Relaxed structures from a DFT study of an O vacancy holding one H in amorphous In2O3

They can include metastable forms and reference structures, such as a clean host or a free molecule. Learned potentials proposed many of the starting structures, and made any amorphous part.

A periodic cell (HIn72O107, charge +1), relaxed in r2SCAN:
180
Lattice="13.4364 0 0 0 13.4364 0 0 0 13.4364" pbc="T T T"
O 12.618 12.024 0.121
O 11.109 4.06 0.222
O 1.985 3.795 0.253
O 12.377 1.701 0.418
O 8.429 2.167 0.388
In 2.235 9.093 0.424
In 7.35 9.683 0.361
O 6.411 7.677 0.477
In 6.837 3.582 0.601
O 11.072 7.016 0.642
O 0.212 9.459 0.649
O 1.829 7.066 0.828
In 13.299 3.806 1.032
O 8.034 5.354 1.071
O 5.463 10.572 1.202
O 9.378 13.093 1.18
In 13.161 7.188 1.4
O 10.684 10.485 1.38
In 2.678 13.239 1.428
In 3.725 3.903 1.708
In 10.34 5.317 1.666
O 6.776 0.445 1.804
In 10.087 8.532 1.813
O 4.51 5.865 1.97
In 12.725 10.779 2.049
O 7.991 10.534 2.192
In 8.722 1.344 2.342
O 3.304 1.81 2.314
O 5.756 3.28 2.305
In 6.54 6.514 2.265
In 12.425 0.915 2.441
O 2.962 8.928 2.415
O 1.014 0.168 2.532
O 12.534 5.424 2.516
In 6.389 12.001 2.466
O 12 8.597 2.745
O 0.002 2.782 2.851
O 2.054 4.654 2.905
O 8.6 7.591 2.923
In 9.765 11.749 2.897
O 4.317 12.76 2.935
O 10.617 1.899 2.965
In 2.802 6.606 2.965
In 4.748 9.64 3.02
O 11.794 12.445 3.067
In 5.271 1.43 3.219
O 9.677 4.735 3.433
O 0.923 7.573 3.446
In 1.708 1.824 3.738
O 5.857 8.051 3.693
O 0.566 11.001 3.734
H 8.681 12.979 3.872
O 7.763 2.145 3.999
In 0.257 4.584 4.133
In 7.733 9.238 4.096
O 6.867 5.622 4.182
In 1.709 9.388 4.158
O 9.668 10.087 4.207
O 6.182 10.816 4.174
In 12.471 7.647 4.541
In 10.334 3.175 4.63
In 8.907 6.231 4.743
O 3.585 10.198 4.806
O 4.758 2.705 4.94
O 5.989 0.199 4.956
O 0.236 0.926 5.018
In 6.778 3.71 5.05
O 3.459 6.237 5.085
In 4.566 12.052 5.085
In 13.17 12.384 5.108
O 1.675 3.277 5.346
O 10.802 6.785 5.412
In 7.99 0.626 5.48
In 5.586 6.773 5.504
O 12.147 3.77 5.595
O 0.06 6.105 5.609
O 7.892 7.919 5.751
O 12.675 9.342 5.821
O 11.191 12.281 5.753
O 8.802 4.301 5.861
In 10.835 10.266 5.857
O 9.81 1.623 6.032
In 3.502 4.219 6.073
O 1.871 8.721 6.17
O 3.497 13.352 6.361
In 0.017 2.34 6.537
O 5.585 4.851 6.494
In 5.069 1.29 6.639
In 3.847 9.404 6.843
O 6.983 2.298 6.876
In 1.572 6.759 6.887
O 8.41 12.659 6.914
In 11.686 5.673 7.027
O 5.117 11.126 7.031
O 4.984 7.774 7.221
O 0.239 11.962 7.186
In 10.489 13.432 7.324
In 0.615 9.942 7.439
In 9.049 2.984 7.519
O 9.866 10.036 7.603
In 8.824 8.269 7.685
O 12.239 1.188 7.813
O 4.129 2.78 7.774
O 2.616 5.251 7.841
In 6.962 11.607 7.972
O 10.501 7.007 8.22
O 2.625 10.487 8.227
O 0.999 2.818 8.317
In 5.981 3.898 8.333
O 10.721 4.139 8.288
O 13.341 6.143 8.307
O 7.771 6.605 8.306
In 3.599 12.339 8.258
O 5.483 13.357 8.591
O 1.958 7.982 8.749
O 7.099 9.527 8.686
O 9.695 1.403 8.877
O 12.835 9.48 9.044
In 13.318 13.146 8.999
O 2.042 0.07 9.139
O 8.025 4.016 9.065
In 6.147 7.551 9.072
In 2.768 2.069 9.186
O 11.091 12.345 9.176
In 9.37 5.688 9.332
In 0.836 4.545 9.414
In 10.963 10.26 9.403
O 5.171 5.46 9.501
In 11.535 2.542 9.595
In 3.288 6.407 9.554
O 7.942 11.992 9.795
In 0.144 7.684 9.909
O 4.389 8.171 10.064
O 5.919 2.712 10.2
O 9.452 8.998 10.174
In 2.849 9.575 10.21
In 9.451 13.332 10.298
O 12.862 1.175 10.499
In 5.759 0.571 10.582
O 2.743 3.633 10.639
O 12.616 4.078 10.568
O 3.784 11.465 10.58
O 1.493 6.119 10.674
In 7.773 10.108 10.67
In 8.008 2.989 10.883
O 3.713 1.056 10.956
O 0.445 12.135 10.993
O 6.907 7.33 11.095
O 10.066 3.016 11.188
O 7.802 0.927 11.304
In 5.01 4.352 11.338
O 12.175 7.271 11.339
In 2.401 12.839 11.349
O 9.683 6.07 11.422
O 1.188 9.093 11.368
O 11.278 10.265 11.683
In 10.457 8.214 11.847
In 11.676 5.292 11.945
O 3.953 6.058 12.013
O 6.231 9.845 11.992
O 10.576 0.157 12.075
O 7.054 4.446 12.117
In 5.154 7.827 12.147
In 13.299 10.464 12.152
In 13.011 0.318 12.362
In 2.864 2.407 12.396
O 3.684 9.249 12.497
O 5.73 12.982 12.46
In 4.699 11.157 12.634
O 8.423 11.356 12.612
In 1.957 5.704 12.676
In 7.94 6.449 12.663
O 1.702 0.744 12.911
In 10.439 2.147 13.036
In 10.455 11.728 13.135
O 4.694 3.248 13.163
O 13.354 5.506 13.244
In 7.665 13.346 13.199
O 8.969 8.409 13.295
O 2.798 11.734 13.43

A periodic cell (HIn72O107, charge +1), relaxed in HSE06:
180
Lattice="13.4364 0 0 0 13.4364 0 0 0 13.4364" pbc="T T T"
O 12.597 12.061 0.104
O 11.077 4.056 0.204
O 1.981 3.799 0.253
O 12.352 1.709 0.408
O 8.442 2.16 0.416
In 7.358 9.665 0.365
O 6.416 7.677 0.489
In 2.237 9.035 0.464
In 6.86 3.57 0.604
O 11.077 6.978 0.673
O 0.272 9.558 0.655
O 1.77 7.049 0.829
In 13.294 3.784 1.03
O 8.016 5.358 1.072
O 5.47 10.562 1.212
O 9.372 13.068 1.176
In 13.147 7.127 1.439
O 10.712 10.469 1.38
In 2.714 13.287 1.448
In 3.72 3.897 1.687
In 10.324 5.289 1.659
O 6.788 0.416 1.791
In 10.118 8.516 1.8
O 4.502 5.857 1.959
In 12.743 10.808 2.048
O 7.999 10.516 2.184
O 3.31 1.813 2.339
O 5.734 3.256 2.253
In 6.522 6.502 2.267
In 12.421 0.903 2.411
In 8.726 1.31 2.353
O 2.986 8.892 2.436
O 1.02 0.17 2.511
O 12.551 5.369 2.513
In 6.394 11.988 2.46
O 12.029 8.554 2.736
O 0 2.757 2.844
O 2.059 4.646 2.905
O 8.645 7.593 2.927
In 9.771 11.733 2.877
O 10.612 1.868 2.982
In 2.82 6.577 3.002
In 4.767 9.622 3.026
O 11.795 12.447 3.05
O 4.341 12.78 2.951
In 5.302 1.434 3.227
O 9.695 4.714 3.428
O 0.946 7.559 3.478
In 1.702 1.823 3.732
O 5.892 8.048 3.688
O 0.545 10.975 3.771
H 8.683 12.974 3.853
O 7.712 2.119 3.978
In 0.268 4.57 4.138
In 7.759 9.227 4.082
O 6.884 5.614 4.179
In 1.723 9.379 4.164
O 9.666 10.116 4.224
O 6.191 10.805 4.159
In 10.358 3.164 4.627
In 12.481 7.649 4.56
In 8.926 6.22 4.72
O 3.593 10.198 4.801
O 4.782 2.719 4.938
O 5.99 0.199 4.974
O 3.55 6.214 5.036
O 0.321 0.899 5.059
In 6.794 3.708 5.066
In 4.588 12.048 5.086
In 13.202 12.383 5.141
O 1.691 3.283 5.332
O 10.825 6.736 5.392
In 7.981 0.629 5.483
In 5.62 6.771 5.512
O 12.167 3.74 5.579
O 0.058 6.095 5.618
O 7.921 7.906 5.737
O 8.809 4.284 5.841
O 12.655 9.323 5.846
O 11.23 12.282 5.773
In 10.839 10.283 5.862
O 9.793 1.625 6.023
In 3.515 4.247 6.054
O 1.873 8.714 6.179
O 3.526 13.342 6.369
In 0.036 2.338 6.532
O 5.605 4.85 6.504
In 5.06 1.308 6.622
In 3.857 9.412 6.83
O 6.979 2.293 6.876
In 1.501 6.773 6.94
O 8.409 12.665 6.91
In 11.67 5.672 7.037
O 5.128 11.129 7.026
O 5.02 7.809 7.207
O 0.251 11.944 7.21
In 10.493 0.009 7.313
In 9.035 2.987 7.506
In 0.617 9.932 7.451
O 9.877 10.008 7.596
In 8.804 8.274 7.677
O 12.25 1.185 7.798
O 4.124 2.782 7.767
O 2.632 5.298 7.801
In 6.954 11.635 7.981
O 10.457 6.988 8.197
O 2.644 10.481 8.22
O 0.995 2.851 8.299
In 5.954 3.908 8.343
O 10.701 4.138 8.272
O 13.317 6.129 8.333
In 3.6 12.342 8.258
O 7.744 6.654 8.357
O 5.478 13.341 8.62
O 7.088 9.56 8.721
O 1.92 7.986 8.761
O 9.7 1.41 8.855
O 8.01 4.021 9.048
O 12.812 9.461 9.028
In 13.32 13.157 9
O 2.045 0.084 9.124
In 6.125 7.599 9.103
In 2.752 2.077 9.163
O 11.08 12.349 9.162
In 9.341 5.692 9.325
In 10.961 10.276 9.391
In 0.805 4.532 9.455
O 5.131 5.455 9.513
In 3.264 6.406 9.544
In 11.508 2.548 9.583
O 7.966 12.02 9.782
In 0.132 7.695 9.936
O 4.348 8.164 10.082
O 5.908 2.741 10.206
O 9.443 9.051 10.19
In 2.835 9.588 10.205
In 9.456 13.361 10.287
O 12.797 1.161 10.487
In 5.75 0.598 10.588
O 2.645 3.622 10.606
O 12.567 4.083 10.563
O 3.759 11.455 10.596
O 1.486 6.123 10.677
In 7.776 10.173 10.683
O 3.712 1.078 10.942
In 7.994 2.995 10.863
O 0.468 12.161 11.003
O 6.83 7.256 11.127
O 10.038 2.994 11.173
O 7.792 0.946 11.298
O 12.151 7.265 11.341
O 1.176 9.12 11.349
In 5.047 4.401 11.362
O 9.664 6.079 11.407
In 2.42 12.865 11.368
O 11.304 10.264 11.687
In 10.447 8.233 11.819
In 11.655 5.297 11.953
O 3.931 6.057 12.045
O 6.243 9.83 11.998
O 10.525 0.154 12.08
O 7.072 4.425 12.133
In 5.126 7.827 12.177
In 13.315 10.499 12.16
In 13.02 0.342 12.352
In 2.847 2.439 12.357
O 5.772 12.958 12.422
O 3.68 9.262 12.555
In 4.716 11.159 12.634
O 8.434 11.34 12.615
In 1.935 5.693 12.678
In 7.937 6.454 12.669
O 1.668 0.805 12.864
In 10.421 2.145 13.016
O 4.668 3.265 13.128
In 10.462 11.721 13.13
O 13.339 5.465 13.235
In 7.684 13.336 13.183
O 8.985 8.393 13.289
O 2.886 11.882 13.402

A periodic cell (HIn72O107, charge +1), relaxed in r2SCAN:
180
Lattice="13.4364 0 0 0 13.4364 0 0 0 13.4364" pbc="T T T"
O 1.955 3.808 0.233
O 2.725 11.578 0.163
O 12.58 12.042 0.165
O 11.114 4.081 0.254
In 7.304 9.68 0.349
O 12.38 1.709 0.421
O 8.41 2.23 0.355
O 6.383 7.675 0.474
In 2.234 9.224 0.497
In 6.811 3.619 0.6
O 11.053 7.057 0.668
O 0.172 9.483 0.697
O 1.828 7.145 0.824
In 13.299 3.845 1.061
O 8.025 5.378 1.076
O 9.335 13.147 1.11
O 5.425 10.575 1.214
In 13.15 7.246 1.386
O 10.61 10.552 1.425
In 2.653 13.205 1.473
In 3.708 3.895 1.696
In 10.325 5.354 1.686
O 6.74 0.451 1.76
In 10.047 8.58 1.816
O 4.497 5.86 1.979
In 12.638 10.802 2.106
O 7.949 10.485 2.185
In 8.689 1.405 2.289
O 3.295 1.804 2.32
O 5.729 3.289 2.288
In 6.531 6.516 2.28
In 12.402 0.912 2.44
O 2.965 8.914 2.466
In 6.372 12.006 2.461
O 0.987 0.173 2.574
O 12.518 5.488 2.554
O 11.957 8.657 2.777
O 10.597 1.924 2.935
O 13.41 2.786 2.867
O 2.008 4.654 2.857
In 2.775 6.607 2.938
O 8.593 7.596 2.938
In 9.587 11.845 2.893
O 4.324 12.78 2.966
In 4.742 9.648 3.057
In 5.297 1.444 3.242
O 11.692 12.486 3.156
O 0.899 7.581 3.434
O 9.683 4.752 3.455
In 1.711 1.859 3.734
O 5.844 8.045 3.717
O 0.598 11.018 3.717
O 7.71 2.112 3.981
In 0.241 4.585 4.138
In 7.731 9.234 4.122
O 6.861 5.607 4.198
In 1.695 9.37 4.187
O 9.643 10.155 4.229
O 6.184 10.816 4.182
In 12.462 7.588 4.501
In 10.3 3.156 4.635
In 8.894 6.232 4.767
O 3.564 10.245 4.826
H 11.113 12.577 4.833
O 6.059 0.184 5
In 8.206 0.216 5.043
O 4.769 2.681 4.954
O 0.307 0.925 5.074
In 6.79 3.681 5.094
O 3.397 6.213 5.082
In 4.593 12.078 5.097
In 0.065 12.364 5.202
O 1.659 3.302 5.348
O 10.789 6.83 5.448
In 5.523 6.742 5.483
O 12.124 3.76 5.586
O 0.048 6.091 5.619
O 11.352 12.268 5.74
O 7.932 7.935 5.77
O 12.771 9.318 5.78
In 10.903 10.127 5.8
O 8.81 4.283 5.869
O 9.745 1.545 5.973
In 3.501 4.181 6.091
O 1.923 8.694 6.175
O 3.529 13.376 6.375
In 13.428 2.366 6.548
O 5.542 4.866 6.492
In 5.173 1.277 6.667
In 3.885 9.422 6.841
In 1.585 6.729 6.869
O 8.45 12.636 6.858
O 6.921 2.448 7.004
In 11.676 5.664 7.042
O 5.147 11.139 7.033
O 4.983 7.767 7.208
O 0.277 11.887 7.232
In 10.42 0.03 7.352
In 8.988 2.928 7.505
In 0.672 9.852 7.5
O 9.931 10.034 7.551
In 8.841 8.277 7.711
O 12.216 1.151 7.779
O 4.115 2.755 7.765
O 2.612 5.244 7.867
In 7 11.614 7.952
O 2.669 10.484 8.245
In 3.612 12.348 8.248
O 0.949 2.827 8.33
In 5.974 3.919 8.344
O 10.705 4.099 8.263
O 13.337 6.128 8.314
O 7.775 6.607 8.312
O 10.506 6.992 8.251
O 5.504 13.339 8.615
O 1.898 8.01 8.741
O 7.104 9.528 8.67
O 9.68 1.408 8.897
O 12.787 9.457 9.024
In 13.284 13.152 9.005
O 2.014 0.063 9.114
O 8.035 4.013 9.103
In 6.141 7.549 9.058
O 11.098 12.361 9.14
In 2.738 2.082 9.155
In 9.363 5.662 9.335
In 10.947 10.285 9.399
In 0.824 4.55 9.452
O 5.16 5.475 9.511
In 11.514 2.566 9.611
In 3.268 6.421 9.553
O 8.028 11.95 9.756
In 0.105 7.681 9.918
O 4.369 8.178 10.042
O 9.441 9.011 10.146
O 5.898 2.727 10.23
In 2.825 9.573 10.244
In 9.447 13.341 10.324
O 12.866 1.203 10.497
In 5.716 0.601 10.592
O 2.69 3.633 10.626
O 12.586 4.107 10.591
O 3.731 11.478 10.629
O 1.482 6.147 10.689
In 7.742 10.092 10.67
O 3.668 1.08 10.922
In 7.987 2.996 10.915
O 0.391 12.147 11.008
O 6.905 7.394 11.091
O 10.05 3.01 11.207
O 7.772 0.915 11.3
In 4.979 4.358 11.34
O 1.126 9.127 11.345
In 2.346 12.873 11.276
O 9.668 6.083 11.431
O 12.16 7.293 11.375
O 11.249 10.288 11.689
In 10.427 8.229 11.833
In 11.661 5.318 11.98
O 3.939 6.068 12.011
O 6.181 9.874 11.988
O 10.603 0.165 12.064
O 7.021 4.481 12.119
In 5.128 7.84 12.139
In 13.266 10.473 12.199
In 12.98 0.318 12.366
In 2.824 2.407 12.39
O 3.632 9.235 12.479
O 5.657 12.988 12.453
O 8.386 11.357 12.603
In 1.947 5.759 12.699
In 7.918 6.469 12.66
In 4.63 11.16 12.659
O 1.73 0.682 12.926
In 10.438 2.164 13.057
In 10.417 11.742 13.14
O 4.655 3.247 13.151
In 7.6 13.336 13.184
O 13.345 5.55 13.277
O 8.945 8.429 13.285

A periodic cell (HIn72O107, charge +1), relaxed in HSE06:
180
Lattice="13.4364 0 0 0 13.4364 0 0 0 13.4364" pbc="T T T"
O 12.573 12.052 0.145
O 1.94 3.813 0.208
O 11.129 4.082 0.248
O 2.77 11.541 0.296
O 12.364 1.693 0.404
O 8.455 2.241 0.406
In 7.308 9.661 0.352
O 6.385 7.676 0.487
In 6.871 3.617 0.625
In 2.256 9.258 0.562
O 11.07 7.036 0.7
O 0.2 9.525 0.71
O 1.817 7.173 0.83
In 13.332 3.871 1.077
O 8.015 5.393 1.083
O 9.326 13.116 1.095
O 5.443 10.559 1.231
In 13.165 7.247 1.417
O 10.628 10.536 1.419
In 2.67 13.21 1.506
O 6.754 0.416 1.733
In 3.706 3.88 1.654
In 10.366 5.337 1.699
In 10.074 8.567 1.806
O 4.495 5.84 1.951
In 12.645 10.804 2.115
O 5.704 3.258 2.222
O 7.963 10.471 2.178
In 8.699 1.356 2.303
O 3.294 1.798 2.332
In 6.513 6.504 2.279
In 12.4 0.906 2.407
O 2.997 8.886 2.504
In 6.385 11.992 2.461
O 0.984 0.181 2.563
O 12.546 5.469 2.551
O 1.994 4.654 2.816
O 11.978 8.641 2.782
O 13.405 2.775 2.857
In 2.791 6.586 2.937
O 8.641 7.6 2.945
In 9.593 11.831 2.882
O 10.597 1.886 2.962
O 4.363 12.805 2.99
In 4.771 9.632 3.073
O 11.693 12.484 3.126
In 5.33 1.447 3.244
O 9.696 4.724 3.441
O 0.915 7.577 3.46
In 1.706 1.867 3.72
O 5.886 8.041 3.712
O 0.583 10.992 3.765
O 7.643 2.087 3.946
In 0.254 4.586 4.143
In 7.765 9.222 4.112
O 6.878 5.6 4.191
In 1.72 9.359 4.202
O 9.652 10.177 4.248
O 6.204 10.804 4.174
In 12.472 7.599 4.526
In 10.321 3.146 4.635
In 8.913 6.219 4.74
O 3.581 10.244 4.833
H 11.162 12.567 4.793
O 4.795 2.693 4.942
O 6.072 0.178 5.038
In 8.204 0.195 5.032
O 3.489 6.189 5
O 0.414 0.904 5.12
In 6.803 3.678 5.101
In 4.624 12.073 5.096
In 0.103 12.364 5.236
O 1.675 3.323 5.319
O 10.817 6.756 5.42
In 5.546 6.737 5.479
O 12.142 3.733 5.568
O 0.048 6.086 5.63
O 11.381 12.285 5.712
O 8.815 4.263 5.847
O 7.978 7.925 5.756
O 12.739 9.296 5.82
In 10.905 10.164 5.814
O 9.714 1.55 5.966
In 3.514 4.222 6.06
O 1.923 8.688 6.191
O 3.553 13.371 6.362
In 0.005 2.365 6.537
O 5.558 4.869 6.493
In 5.163 1.301 6.643
In 3.895 9.426 6.841
In 1.501 6.748 6.939
O 8.459 12.63 6.853
O 6.906 2.462 7.021
O 5.156 11.143 7.029
In 11.659 5.659 7.055
O 5.028 7.802 7.186
O 0.283 11.865 7.249
In 10.416 0.045 7.332
In 8.971 2.935 7.498
In 0.676 9.841 7.522
O 9.933 10.012 7.551
O 12.221 1.137 7.746
O 4.101 2.765 7.742
In 8.822 8.283 7.704
O 2.639 5.3 7.818
In 6.993 11.642 7.957
O 10.463 6.973 8.23
In 3.61 12.357 8.213
O 0.931 2.874 8.303
In 5.95 3.922 8.347
O 10.69 4.095 8.254
O 13.31 6.109 8.346
O 2.694 10.483 8.256
O 7.752 6.654 8.364
O 5.484 13.324 8.638
O 1.854 8.02 8.749
O 7.086 9.563 8.705
O 9.682 1.415 8.88
O 12.758 9.439 9.009
In 13.259 13.161 8.993
O 2.004 0.079 9.072
In 2.712 2.104 9.111
O 8.026 4.023 9.098
In 6.12 7.589 9.086
O 11.083 12.365 9.117
In 9.335 5.673 9.339
In 10.941 10.298 9.39
In 0.777 4.534 9.512
O 5.125 5.455 9.523
In 3.247 6.406 9.549
In 11.48 2.579 9.616
O 8.027 11.994 9.749
In 0.093 7.697 9.945
O 4.329 8.162 10.046
O 5.893 2.743 10.233
O 9.419 9.067 10.162
In 2.819 9.579 10.26
In 9.447 13.37 10.319
O 12.825 1.204 10.479
In 5.699 0.618 10.597
O 2.565 3.609 10.59
O 12.525 4.12 10.61
O 1.476 6.157 10.696
In 7.733 10.167 10.682
O 3.683 11.47 10.692
O 3.657 1.11 10.873
In 7.971 2.992 10.9
O 0.385 12.168 10.997
O 6.83 7.313 11.123
O 10.017 2.971 11.205
In 2.331 12.919 11.201
O 7.755 0.924 11.315
O 1.102 9.162 11.315
In 5.026 4.392 11.37
O 9.655 6.092 11.427
O 12.129 7.304 11.372
O 11.262 10.29 11.69
In 10.405 8.254 11.805
In 11.657 5.351 12.01
O 3.926 6.06 12.028
O 6.183 9.865 11.997
O 10.583 0.156 12.057
O 7.043 4.449 12.148
In 5.103 7.836 12.168
In 13.271 10.494 12.207
In 12.977 0.321 12.349
In 2.795 2.421 12.346
O 5.662 12.96 12.425
O 3.616 9.227 12.508
O 8.391 11.342 12.597
In 1.944 5.784 12.713
In 7.918 6.472 12.672
In 4.617 11.153 12.683
O 1.743 0.67 12.881
In 10.439 2.168 13.051
O 4.608 3.247 13.105
In 10.421 11.738 13.138
In 7.596 13.308 13.172
O 13.351 5.567 13.286
O 8.956 8.414 13.282

A periodic cell (HIn72O107, charge +1), relaxed in r2SCAN:
180
Lattice="13.4364 0 0 0 13.4364 0 0 0 13.4364" pbc="T T T"
O 1.973 3.799 0.236
O 11.103 4.049 0.234
O 12.613 12.064 0.156
O 12.372 1.706 0.371
O 8.47 2.264 0.41
In 2.216 9.068 0.411
In 7.329 9.671 0.352
O 6.392 7.668 0.465
In 6.824 3.613 0.589
O 11.054 7.036 0.664
O 0.199 9.471 0.661
O 1.806 7.054 0.829
In 13.306 3.826 1.042
O 8.033 5.377 1.058
O 5.457 10.589 1.195
O 9.378 13.159 1.152
In 13.136 7.183 1.405
O 10.645 10.545 1.445
In 2.787 13.25 1.415
O 6.75 0.432 1.727
In 3.721 3.89 1.689
In 10.299 5.335 1.651
In 10.058 8.575 1.831
O 4.49 5.856 1.973
In 12.679 10.749 2.085
O 7.989 10.47 2.189
In 12.621 0.792 2.251
In 8.653 1.375 2.292
O 3.336 1.809 2.313
O 5.756 3.283 2.285
In 6.522 6.503 2.258
O 2.959 8.925 2.402
O 12.519 5.395 2.518
In 6.424 11.989 2.467
O 1.137 0.093 2.557
O 11.982 8.597 2.75
O 0.012 2.705 2.811
O 2.021 4.637 2.868
O 8.608 7.547 2.922
O 4.37 12.774 2.945
In 2.776 6.59 2.961
In 4.747 9.641 3.01
In 9.685 11.831 2.978
O 11.805 12.5 3.07
In 5.325 1.433 3.244
O 10.685 1.662 3.207
O 9.636 4.603 3.378
O 0.904 7.573 3.43
In 1.754 1.806 3.747
O 5.846 8.037 3.685
H 10.678 0.908 3.827
O 0.502 10.958 3.771
O 7.717 2.082 3.978
In 0.258 4.556 4.125
In 7.734 9.212 4.095
In 1.715 9.384 4.142
O 6.856 5.589 4.171
O 9.679 10.059 4.195
O 6.192 10.796 4.173
In 12.46 7.628 4.542
In 10.319 3.234 4.75
In 8.886 6.195 4.71
O 3.582 10.216 4.789
O 4.781 2.672 4.947
O 6.067 0.166 4.989
O 0.333 0.892 5.046
In 8.213 0.182 5.072
In 6.781 3.671 5.079
O 3.407 6.227 5.085
In 4.595 12.059 5.091
In 13.166 12.387 5.119
O 1.684 3.277 5.331
O 10.81 6.662 5.346
In 5.551 6.755 5.481
O 12.181 3.739 5.585
O 0.066 6.087 5.596
O 7.908 7.895 5.738
O 11.16 12.298 5.72
O 8.787 4.3 5.877
O 12.636 9.282 5.863
In 10.832 10.27 5.854
O 9.737 1.566 5.968
In 3.507 4.179 6.089
O 1.869 8.716 6.15
O 3.549 13.368 6.37
In 0.045 2.313 6.531
O 5.545 4.871 6.477
In 5.181 1.259 6.668
In 3.841 9.412 6.826
In 1.594 6.742 6.851
O 8.403 12.652 6.898
O 6.917 2.449 6.989
In 11.696 5.656 7.025
O 5.121 11.116 7.037
O 4.972 7.776 7.2
O 0.193 11.926 7.183
In 10.449 13.43 7.321
In 0.606 9.909 7.439
In 8.966 2.904 7.515
O 9.867 10.029 7.602
In 8.821 8.262 7.671
O 12.219 1.171 7.77
O 4.125 2.753 7.758
O 2.609 5.241 7.849
In 6.969 11.607 7.968
O 10.696 4.099 8.224
O 10.501 6.993 8.193
O 2.611 10.491 8.206
O 0.989 2.808 8.311
In 5.969 3.92 8.329
O 13.345 6.139 8.294
O 7.765 6.606 8.302
In 3.605 12.337 8.254
O 5.505 13.345 8.598
O 1.938 7.989 8.736
O 7.104 9.52 8.673
O 9.685 1.386 8.873
In 13.302 13.134 8.971
O 2.026 0.056 9.123
O 8.032 4.025 9.083
In 6.136 7.556 9.051
O 12.835 9.483 9.065
In 2.764 2.055 9.16
O 11.086 12.34 9.167
In 9.37 5.671 9.306
In 0.843 4.543 9.402
In 10.96 10.259 9.405
In 11.526 2.551 9.546
O 5.163 5.474 9.501
In 3.276 6.417 9.545
O 7.954 11.975 9.798
In 0.13 7.675 9.904
O 4.375 8.179 10.051
O 5.912 2.722 10.214
O 9.465 8.991 10.178
In 2.824 9.577 10.192
In 9.45 13.32 10.3
O 12.847 1.18 10.449
O 12.602 4.086 10.535
In 5.754 0.593 10.575
O 2.727 3.634 10.612
O 3.765 11.46 10.558
O 1.484 6.124 10.667
In 7.772 10.081 10.659
O 3.699 1.059 10.935
In 7.997 3.007 10.888
O 0.429 12.132 10.992
O 6.906 7.361 11.078
O 10.066 3.036 11.158
O 7.814 0.94 11.32
In 4.989 4.355 11.329
O 12.171 7.262 11.342
In 2.393 12.842 11.34
O 9.678 6.07 11.41
O 1.183 9.095 11.384
O 11.273 10.272 11.716
In 11.661 5.274 11.932
In 10.462 8.213 11.86
O 3.938 6.063 12.006
O 6.226 9.847 11.98
O 10.598 0.154 12.057
O 7.034 4.47 12.111
In 5.142 7.828 12.129
In 13.293 10.473 12.172
In 12.993 0.31 12.3
In 2.837 2.411 12.368
O 5.714 12.978 12.421
O 3.678 9.25 12.502
In 7.933 6.465 12.643
In 4.694 11.152 12.607
O 8.425 11.347 12.626
In 1.94 5.707 12.666
O 1.671 0.759 12.888
In 10.434 2.149 12.984
O 4.672 3.248 13.147
O 13.334 5.511 13.236
In 10.452 11.741 13.164
In 7.641 13.307 13.172
O 8.963 8.414 13.296
O 2.822 11.778 13.394
